Relaxed crystal structures

La3Al5O12 (Ia-3d), relaxed in HSE06:
{"group": "Ia-3d", "cell": {"a": 12.381}, "sites": [["La", "24c", 0.125, 0, 0.25], ["Al", "16a", 0, 0, 0], ["Al", "24d", 0.375, 0, 0.25], ["O", "96h", 0.0339, 0.0448, 0.6473]]}

LaGeSbO6 (P312), relaxed in HSE06:
{"group": "P312", "cell": {"a": 5.117, "c": 5.236}, "sites": [["La", "1a", 0, 0, 0], ["Ge", "1d", "1/3", "2/3", 0.5], ["Sb", "1f", "2/3", "1/3", 0.5], ["O", "6l", 0.3685, -0.011, 0.2941]]}

SrLaAlGeO6 (F-43m), relaxed in HSE06:
{"group": "F-43m", "cell": {"a": 7.579}, "sites": [["Ge", "4a", 0, 0, 0], ["Al", "4b", 0.5, 0.5, 0.5], ["La", "4c", 0.25, 0.25, 0.25], ["Sr", "4d", 0.75, 0.75, 0.75], ["O", "24f", 0.2489, 0, 0]]}

BaLaAlGeO6 (F-43m), relaxed in HSE06:
{"group": "F-43m", "cell": {"a": 7.687}, "sites": [["Ge", "4a", 0, 0, 0], ["Al", "4b", 0.5, 0.5, 0.5], ["La", "4c", 0.25, 0.25, 0.25], ["Ba", "4d", 0.75, 0.75, 0.75], ["O", "24f", 0.2485, 0, 0]]}

LaSmCu2O4 (R-3m), relaxed in HSE06:
{"group": "R-3m", "cell": {"a": 3.748, "c": 34.155}, "sites": [["La", "3a", 0, 0, 0], ["Sm", "3b", 0, 0, 0.5], ["Cu", "6c", 0, 0, 0.2488], ["O", "6c", 0, 0, 0.1958], ["O", "6c", 0, 0, 0.3018]]}

LaSmO2Te (I4mm), relaxed in HSE06:
{"group": "I4mm", "cell": {"a": 4.056, "c": 12.96}, "sites": [["Te", "2a", 0, 0, 0], ["La", "2a", 0, 0, 0.3368], ["Sm", "2a", 0, 0, 0.6578], ["O", "4b", 0, 0.5, 0.2434]]}

LaSmO2Te (P3m1), relaxed in HSE06:
{"group": "P3m1", "cell": {"a": 4.068, "c": 7.441}, "sites": [["Te", "1a", 0, 0, 0], ["La", "1b", "1/3", "2/3", 0.3119], ["Sm", "1c", "2/3", "1/3", 0.7057], ["O", "1c", "2/3", "1/3", 0.3951], ["O", "1b", "1/3", "2/3", 0.6303]]}

LaSm(BO3)2 (R-3), relaxed in HSE06:
{"group": "R-3", "cell": {"a": 5.106, "c": 17.734}, "sites": [["La", "3a", 0, 0, 0], ["Sm", "3b", 0, 0, 0.5], ["B", "6c", 0, 0, 0.2477], ["O", "18f", 0.2633, -0.0118, 0.2482]]}

LaSm3O4Te2 (P4mm), relaxed in HSE06:
{"group": "P4mm", "cell": {"a": 4.025, "c": 12.861}, "sites": [["Te", "1a", 0, 0, 0], ["Sm", "1b", 0.5, 0.5, 0.1599], ["O", "2c", 0.5, 0, 0.2472], ["La", "1a", 0, 0, 0.3424], ["Te", "1b", 0.5, 0.5, 0.5075], ["Sm", "1a", 0, 0, 0.6665], ["O", "2c", 0.5, 0, 0.7532], ["Sm", "1b", 0.5, 0.5, 0.8401]]}

LaNdO2Te (I4mm), relaxed in HSE06:
{"group": "I4mm", "cell": {"a": 4.084, "c": 13.046}, "sites": [["Te", "2a", 0, 0, 0], ["La", "2a", 0, 0, 0.3367], ["Nd", "2a", 0, 0, 0.6568], ["O", "4b", 0, 0.5, 0.2456]]}
